Relaxed point defects in Cd4ZnTe5 (R3m)

Each is one defect in a periodic cell, named by the atoms that it adds and removes. Nearby atoms may have rearranged, and its site needn't be the most stable one. Unless it was free, the lattice is the bulk crystal's, which may come from another functional.

One Cd vacancy (Cd27Te35Zn7), relaxed in r2SCAN+rVV10:
69
Lattice="-9.0854 -7.8682 0 2.2714 -11.8023 0 0 -2.6227 18.6466" pbc="T T T"
Cd -4.555 -15.749 0.008
Cd -2.303 -11.83 0.041
Cd -9.056 -7.878 0.032
Cd -4.537 -7.871 0.033
Cd -2.268 -3.939 0.021
Cd 0.015 -7.813 0.085
Te -4.577 -13.13 1.026
Te 0.006 -13.114 1.019
Te -2.253 -9.196 1.021
Te -4.544 -5.249 1.025
Te -6.813 -17.063 1.066
Te -6.802 -9.189 1.059
Te 0.012 -5.198 1.081
Cd -4.595 -13.109 3.838
Cd -0.036 -13.121 3.838
Cd -2.254 -9.228 3.84
Cd -4.571 -5.272 3.832
Cd -6.866 -17.013 3.889
Cd -6.86 -9.2 3.869
Cd -0.044 -5.184 3.902
Te -2.321 -14.442 4.806
Te -4.579 -10.484 4.815
Te -2.292 -6.604 4.809
Te -4.594 -18.369 4.898
Te -6.858 -14.403 4.869
Te 0.003 -10.532 4.923
Te -0.045 -2.575 4.945
Zn -3.976 -18.014 7.393
Zn -2.364 -14.404 7.45
Zn -4.791 -10.511 7.44
Zn -2.251 -6.718 7.447
Zn -6.917 -14.423 7.506
Zn -0.212 -10.593 7.569
Zn -0.246 -2.742 7.59
Te -2.446 -4.123 8.135
Te -2.525 -11.802 8.15
Te -4.58 -15.659 8.325
Te -6.965 -11.829 8.304
Te -4.506 -7.929 8.312
Te -0.014 -7.948 8.29
Te 1.703 -12.124 8.768
Cd -2.14 -11.842 10.942
Cd -2.195 -3.834 10.926
Cd -4.612 -15.787 11.222
Te 0.518 -12.836 11.223
Cd -6.702 -11.62 11.171
Cd -4.545 -7.885 11.215
Cd 0.177 -7.871 11.167
Te -6.771 -17.344 11.922
Te -6.994 -8.968 11.908
Te -2.153 -16.959 12.032
Te -4.426 -13.093 12.026
Te -2.189 -9.217 12.012
Te 0.059 -5.185 12.008
Cd -6.689 -16.993 14.653
Cd -6.72 -9.104 14.65
Cd -2.208 -17.098 14.832
Cd -4.532 -13.047 14.825
Cd -2.256 -9.232 14.812
Cd 0.006 -5.268 14.803
Cd 0.073 -13.072 15.574
Te -4.509 -18.348 15.85
Te -6.775 -14.422 15.814
Te -8.927 -10.511 15.848
Te -2.287 -14.453 15.853
Te -4.543 -10.458 15.865
Te 0.106 -10.358 15.897
Te -2.222 -6.602 15.856
Cd -6.82 -14.41 18.625

One Cd vacancy (Cd27Te35Zn7, charge +2), relaxed in r2SCAN+rVV10:
69
Lattice="-9.0854 -7.8682 0 2.2714 -11.8023 0 0 -2.6227 18.6466" pbc="T T T"
Cd -4.486 -15.719 0.01
Cd -2.225 -11.755 0.002
Cd -4.557 -7.807 0.045
Cd -6.796 -11.708 0.116
Cd -0.006 -7.84 0.071
Cd -2.257 -3.906 0.064
Te -6.78 -17.011 0.972
Te -4.506 -13.082 0.962
Te 0.033 -13.079 0.995
Te -2.287 -9.146 0.997
Te 0.024 -5.21 1.035
Te -6.822 -9.093 1.059
Te -4.523 -5.212 1.068
Cd -6.858 -16.993 3.781
Cd -4.57 -13.071 3.772
Cd -0.064 -13.091 3.792
Cd -2.323 -9.13 3.798
Cd -0.039 -5.181 3.844
Cd -6.812 -9.127 3.857
Cd -4.632 -5.246 3.873
Te -0.04 -10.463 4.743
Te -6.834 -14.38 4.797
Te -2.314 -14.403 4.794
Te -4.563 -10.469 4.817
Te -2.318 -6.516 4.802
Te -0.031 -2.534 4.846
Te -4.648 -18.334 4.899
Zn -0.12 -10.361 7.342
Zn -6.852 -14.352 7.417
Zn -2.319 -14.283 7.396
Zn -4.592 -10.422 7.435
Zn -2.394 -6.525 7.416
Zn -0.017 -3.02 7.383
Zn -4.54 -18.275 7.519
Te -0.066 -7.781 8.082
Te -4.563 -15.668 8.175
Te -2.315 -11.723 8.219
Te -2.358 -3.926 8.213
Te -6.973 -19.464 8.319
Te -6.793 -11.807 8.266
Te -4.6 -7.834 8.252
Cd -3.944 -15.505 10.846
Cd -0.202 -8.198 10.82
Te 1.609 -10.766 10.941
Cd -2.362 -11.86 11.039
Cd -1.936 -4.182 10.969
Cd -6.774 -11.722 11.107
Cd -4.684 -7.943 11.078
Te 0.153 -13.001 11.868
Te -7.039 -9.113 11.923
Te 0.241 -5.588 12.002
Te -2.054 -17.06 12.076
Te -4.581 -13.179 12.134
Te -2.399 -9.265 12.089
Cd -6.73 -9.249 14.661
Cd 0.197 -13.021 14.807
Cd -0.01 -5.255 14.798
Cd -2.212 -16.953 14.912
Cd -2.271 -9.105 14.897
Cd -4.412 -13.061 14.956
Cd -6.698 -16.965 15.59
Te -4.406 -18.435 15.814
Te -2.095 -14.332 15.809
Te -8.984 -10.503 15.794
Te -6.759 -14.266 15.919
Te -4.508 -10.442 15.883
Te 0.013 -10.447 15.854
Te -2.238 -6.516 15.89
Cd -6.807 -22.25 18.619

One Cd vacancy (Cd27Te35Zn7, charge +4), loosely relaxed in r2SCAN+rVV10:
69
Lattice="-9.0854 -7.8682 0 2.2714 -11.8023 0 0 -2.6227 18.6466" pbc="T T T"
Cd -2.211 -3.934 0.01
Te -4.617 -13.159 1.009
Te -0.047 -13.081 1.013
Te -2.274 -9.258 0.991
Te -6.807 -9.117 1.02
Te -4.497 -5.296 1.013
Te 0.098 -5.248 1.016
Te -6.835 -17.015 3.761
Cd 0.108 -13.182 3.786
Cd -4.479 -13.111 3.784
Cd -6.842 -9.201 3.803
Cd -2.347 -9.128 3.764
Cd -0.15 -5.278 3.786
Cd -4.514 -5.093 3.786
Te -4.554 -10.503 4.824
Te -4.545 -18.308 4.92
Te -2.223 -14.335 4.862
Te 0.034 -10.455 4.916
Te -2.364 -6.575 4.852
Te 0.049 -2.687 4.857
Te -6.839 -14.463 4.959
Zn -2.244 -14.391 7.522
Zn -4.549 -10.476 7.494
Zn -2.308 -6.526 7.515
Zn -0.02 -2.644 7.516
Zn -4.602 -18.307 7.667
Zn -6.824 -14.467 7.723
Zn 0.043 -10.453 7.68
Te -6.815 -19.696 8.248
Te -6.805 -11.817 8.17
Te -2.254 -11.767 8.172
Te -4.576 -7.858 8.157
Te -0.031 -7.852 8.25
Te -2.276 -3.933 8.21
Te -4.512 -15.709 8.259
Cd -6.811 -11.836 11.024
Cd -2.258 -11.796 11.027
Cd -4.572 -7.867 11.007
Cd -2.265 -3.934 11.038
Cd -6.826 -19.675 11.104
Cd -4.531 -15.732 11.112
Cd -0.007 -7.874 11.099
Te -6.809 -17.05 12.018
Te -2.248 -17.067 11.986
Te -4.525 -13.099 11.991
Te -0.015 -13.128 12.004
Te -6.812 -9.213 11.965
Te -2.299 -9.177 11.968
Te 0.001 -5.249 11.99
Cd -2.243 -17.102 14.771
Cd -6.804 -16.945 14.816
Cd -0.094 -13.164 14.794
Cd -4.526 -13.098 14.783
Cd -6.717 -9.25 14.752
Cd -2.236 -9.137 14.756
Cd -0.035 -5.231 14.776
Te -4.568 -18.408 15.695
Te 0.041 -10.516 15.71
Te 0.005 -2.571 15.7
Te -2.314 -14.493 15.798
Te -6.819 -14.352 15.8
Te -4.465 -10.493 15.799
Te -2.252 -6.56 15.859
Cd -4.033 -18.127 18.334
Cd -0.026 -3.168 18.34
Cd -0.502 -10.215 18.352
Cd -2.349 -14.479 18.562
Cd -6.78 -14.351 18.561
Cd -4.53 -10.519 18.562

One Cd vacancy (Cd27Te35Zn7, charge +1, atomic moments summing to 0.6 μB), relaxed in r2SCAN+rVV10:
69
Lattice="-9.0854 -7.8682 0 2.2714 -11.8023 0 0 -2.6227 18.6466" pbc="T T T"
Cd -4.554 -15.747 0.038
Cd -9.055 -7.874 0.037
Cd -4.539 -7.869 0.045
Cd -2.26 -3.938 0.033
Cd -2.296 -11.826 0.053
Cd 0.013 -7.816 0.101
Te -4.572 -13.123 1.029
Te 0.01 -13.111 1.018
Te -2.257 -9.192 1.025
Te -4.539 -5.249 1.025
Te -6.815 -17.064 1.071
Te -6.802 -9.193 1.05
Te 0.016 -5.2 1.085
Cd -4.588 -13.114 3.841
Cd -0.033 -13.125 3.836
Cd -2.252 -9.224 3.845
Cd -4.572 -5.276 3.831
Cd -6.866 -17.023 3.895
Cd -6.855 -9.211 3.862
Cd -0.042 -5.188 3.907
Te -2.315 -14.447 4.806
Te -4.573 -10.488 4.813
Te -2.293 -6.6 4.814
Te -4.59 -18.38 4.888
Te -6.854 -14.409 4.864
Te 0 -10.537 4.918
Te -0.044 -2.574 4.943
Zn -3.968 -18.026 7.376
Zn -2.35 -14.41 7.442
Zn -4.781 -10.509 7.432
Zn -2.248 -6.711 7.446
Zn -6.918 -14.422 7.493
Zn -0.217 -10.613 7.552
Zn -0.249 -2.721 7.58
Te -2.524 -11.813 8.153
Te -2.439 -4.112 8.153
Te -4.579 -15.663 8.295
Te -6.967 -11.821 8.283
Te -0.012 -7.959 8.269
Te -4.5 -7.93 8.31
Te 1.714 -12.106 8.757
Cd -2.142 -11.858 10.934
Cd -2.17 -3.828 10.936
Cd -4.532 -15.792 11.149
Cd -6.714 -11.63 11.12
Cd 0.103 -7.899 11.115
Te 0.544 -12.786 11.229
Cd -4.569 -7.891 11.191
Te -7.028 -8.957 11.916
Te -6.756 -17.266 11.958
Te -2.133 -16.968 12.041
Te -4.452 -13.094 12.026
Te -2.229 -9.233 12.029
Te 0.072 -5.204 12.02
Cd -6.704 -17.024 14.722
Cd -6.721 -9.097 14.659
Cd -2.218 -17.086 14.844
Cd -4.528 -13.041 14.829
Cd -2.266 -9.214 14.83
Cd 0.003 -5.267 14.821
Cd 0.069 -13.082 15.563
Te -6.773 -14.422 15.81
Te -8.925 -10.508 15.846
Te -4.506 -18.354 15.871
Te -2.294 -14.448 15.859
Te -4.551 -10.453 15.869
Te 0.081 -10.365 15.904
Te -2.23 -6.589 15.864
Cd -6.819 -14.419 18.63

One Cd vacancy (Cd27Te35Zn7, charge +3, atomic moments summing to 0.6 μB), relaxed in r2SCAN+rVV10:
69
Lattice="-9.0854 -7.8682 0 2.2714 -11.8023 0 0 -2.6227 18.6466" pbc="T T T"
Cd -6.813 -19.668 0.014
Cd -4.545 -15.739 0.031
Cd -6.806 -11.785 0.027
Cd -2.266 -11.811 0.025
Cd -4.549 -7.867 0.008
Cd 0.002 -7.876 0.022
Cd -2.264 -3.928 0.026
Te -6.812 -17.058 0.989
Te -4.54 -13.117 0.973
Te 0.012 -13.113 0.989
Te -6.814 -9.17 0.99
Te -2.274 -9.184 0.964
Te 0.012 -5.252 0.961
Te -4.534 -5.25 0.967
Cd -2.224 -9.163 3.743
Cd -4.556 -5.299 3.746
Cd -0.027 -5.207 3.737
Cd -6.816 -16.976 3.775
Cd -0.07 -13.151 3.773
Cd -4.537 -13.108 3.754
Cd -6.749 -9.218 3.769
Te -6.827 -14.381 4.748
Te -4.584 -18.39 4.767
Te -2.301 -14.473 4.759
Te -4.491 -10.495 4.755
Te 0.041 -10.52 4.769
Te -2.259 -6.555 4.773
Te 0.002 -2.574 4.76
Zn -3.887 -18.008 7.185
Zn -0.645 -10.113 7.19
Zn -0.016 -3.351 7.184
Zn -6.766 -14.476 7.329
Zn -2.265 -14.355 7.344
Zn -4.622 -10.515 7.339
Zn -2.244 -6.547 7.383
Te -4.478 -15.672 8.187
Te -6.796 -11.897 8.196
Te -2.376 -11.79 8.204
Te -4.451 -7.905 8.184
Te 0.018 -7.796 8.203
Te -2.334 -3.968 8.196
Cd -4.435 -15.727 10.986
Cd -6.853 -11.866 11.002
Cd -2.379 -11.764 11.014
Cd -0.124 -7.876 11.006
Cd -4.474 -7.753 10.985
Cd -2.201 -4.03 10.993
Te -6.852 -19.634 11.274
Te -2.229 -17.008 12.082
Te -6.804 -16.889 12.126
Te -0.13 -13.184 12.103
Te -4.584 -13.141 12.054
Te -6.684 -9.22 12.076
Te -2.32 -9.199 12.072
Te 0.02 -5.292 12.082
Cd -2.26 -17.045 14.918
Cd -4.541 -13.112 14.889
Cd -2.288 -9.161 14.907
Cd -0.016 -5.257 14.914
Cd -6.815 -17.031 15.022
Cd -0.009 -13.113 14.992
Cd -6.811 -9.177 14.961
Te -4.533 -10.504 15.842
Te -0.016 -10.483 15.845
Te 0.005 -2.635 15.841
Te -4.529 -18.359 15.854
Te -6.81 -14.396 15.86
Te -2.287 -14.434 15.856
Te -2.273 -6.558 15.861

One Cd vacancy (Cd63Te80Zn16, charge -1, atomic moments summing to 0.6 μB), relaxed in r2SCAN+rVV10:
159
Lattice="-18.1708 0 0 -9.0854 -15.7364 0 -9.0854 5.2455 18.6466" pbc="T T T"
Cd -20.486 -11.831 0.007
Cd -15.878 -11.824 0.004
Cd -18.171 -7.851 0.004
Cd -13.617 -7.865 0.003
Cd -9.078 -7.891 0.007
Cd -4.554 -7.863 0.007
Cd -11.351 -3.935 0.007
Cd -6.796 -3.935 0.004
Cd -2.222 -3.796 0.037
Cd -13.779 -0.073 0.043
Cd -9.081 -0.022 0.008
Cd -4.399 -0.036 0.034
Cd -11.182 -11.887 0.072
Cd -6.971 -11.906 0.05
Cd -15.883 -3.758 0.065
Te -9.09 -13.495 0.889
Te -1.999 -1.16 0.905
Te -16.211 -1.138 0.894
Te -22.766 -13.143 0.99
Te -18.181 -13.126 0.996
Te -13.588 -13.118 0.983
Te -20.451 -9.192 0.995
Te -15.899 -9.188 0.997
Te -11.351 -9.215 0.986
Te -6.818 -9.232 0.982
Te -9.074 -5.254 0.997
Te -18.149 -5.223 0.985
Te -13.647 -5.229 0.988
Te -4.499 -5.218 0.982
Te -11.4 -1.303 0.984
Te -6.765 -1.302 0.983
Cd -27.262 -13.115 3.63
Cd -15.903 -1.31 3.644
Cd -20.422 -1.301 3.671
Cd -22.759 -13.141 3.799
Cd -18.174 -13.128 3.816
Cd -13.592 -13.138 3.793
Cd -24.995 -9.192 3.793
Cd -20.447 -9.183 3.814
Cd -15.888 -9.176 3.818
Cd -11.339 -9.185 3.798
Cd -22.709 -5.237 3.795
Cd -18.171 -5.205 3.796
Cd -13.625 -5.233 3.801
Cd -9.082 -5.247 3.812
Cd -11.37 -1.315 3.798
Cd -6.803 -1.319 3.799
Te -27.253 -10.532 4.777
Te -22.719 -10.506 4.798
Te -18.167 -10.497 4.804
Te -13.617 -10.503 4.8
Te -24.977 -6.565 4.795
Te -20.436 -6.555 4.8
Te -11.359 -6.559 4.802
Te -15.903 -6.549 4.804
Te -22.68 -2.608 4.776
Te -18.163 -2.59 4.789
Te -13.659 -2.605 4.779
Te -9.088 -2.617 4.797
Te -20.408 1.298 4.789
Te -15.943 1.289 4.777
Te -11.373 1.309 4.802
Te -6.804 1.307 4.8
Zn -27.237 -10.509 7.418
Zn -22.697 -10.502 7.434
Zn -18.154 -10.5 7.443
Zn -13.61 -10.501 7.437
Zn -24.964 -6.568 7.437
Zn -20.425 -6.566 7.436
Zn -15.884 -6.566 7.44
Zn -11.344 -6.567 7.443
Zn -22.687 -2.629 7.42
Zn -18.154 -2.622 7.416
Zn -13.623 -2.626 7.418
Zn -9.071 -2.626 7.442
Zn -20.422 1.3 7.416
Zn -15.896 1.3 7.402
Zn -11.342 1.302 7.439
Zn -6.796 1.302 7.439
Te -29.514 -11.813 8.19
Te -24.971 -11.815 8.184
Te -20.428 -11.811 8.202
Te -15.885 -11.811 8.202
Te -27.241 -7.881 8.181
Te -22.696 -7.881 8.204
Te -18.158 -7.878 8.203
Te -13.618 -7.878 8.209
Te -24.968 -3.94 8.178
Te -20.425 -3.941 8.188
Te -15.888 -3.942 8.191
Te -11.35 -3.938 8.182
Te -22.698 -0.009 8.189
Te -18.158 -0.009 8.194
Te -13.621 -0.006 8.183
Te -9.073 -0.004 8.206
Cd -29.533 -11.813 11.016
Cd -24.967 -11.814 11.01
Cd -20.422 -11.795 11.031
Cd -15.909 -11.798 11.031
Cd -27.251 -7.884 11.011
Cd -22.689 -7.884 11.035
Cd -18.171 -7.892 11.031
Cd -13.648 -7.886 11.041
Cd -24.97 -3.933 11.009
Cd -20.425 -3.947 11.013
Cd -15.908 -3.947 11.014
Cd -11.367 -3.933 11.011
Cd -22.709 0.004 11.015
Cd -18.166 -0.005 11.015
Cd -13.624 0.004 11.007
Cd -9.081 0.022 11.039
Te -29.53 -9.19 12.031
Te -24.977 -9.192 12.028
Te -27.256 -5.251 12.002
Te -22.703 -5.254 12.027
Te -18.168 -5.264 12.039
Te -13.635 -5.256 12.032
Te -24.982 -1.313 12.028
Te -20.44 -1.32 12.023
Te -15.894 -1.321 12.021
Te -11.357 -1.311 12.027
Te -22.717 2.619 12.036
Te -18.165 2.62 12.023
Te -13.615 2.619 12.034
Te -20.431 -9.191 12.071
Te -15.913 -9.192 12.071
Te -9.083 2.634 12.069
Cd -27.258 -5.251 14.825
Cd -20.428 -1.313 14.842
Cd -15.904 -1.32 14.839
Cd -18.165 2.61 14.841
Cd -20.27 -9.264 14.898
Cd -16.074 -9.283 14.897
Cd -29.56 -9.205 14.854
Cd -24.948 -9.202 14.852
Cd -22.669 -5.267 14.851
Cd -18.172 -5.299 14.866
Cd -13.669 -5.27 14.854
Cd -24.977 -1.274 14.852
Cd -11.355 -1.279 14.851
Cd -22.746 2.637 14.864
Cd -13.589 2.631 14.862
Cd -9.067 2.809 14.896
Te -27.256 -10.498 15.837
Te -22.664 -10.485 15.849
Te -29.541 -6.566 15.833
Te -24.978 -6.564 15.828
Te -27.256 -2.624 15.829
Te -22.711 -2.628 15.832
Te -18.169 -2.65 15.836
Te -13.629 -2.631 15.835
Te -20.45 1.313 15.836
Te -15.886 1.306 15.834
Te -31.85 -10.481 15.858
Te -20.434 -6.607 15.874
Te -15.913 -6.619 15.864
Te -25.015 1.334 15.866
Te -11.314 1.335 15.851
Te -18.181 -10.502 16.212
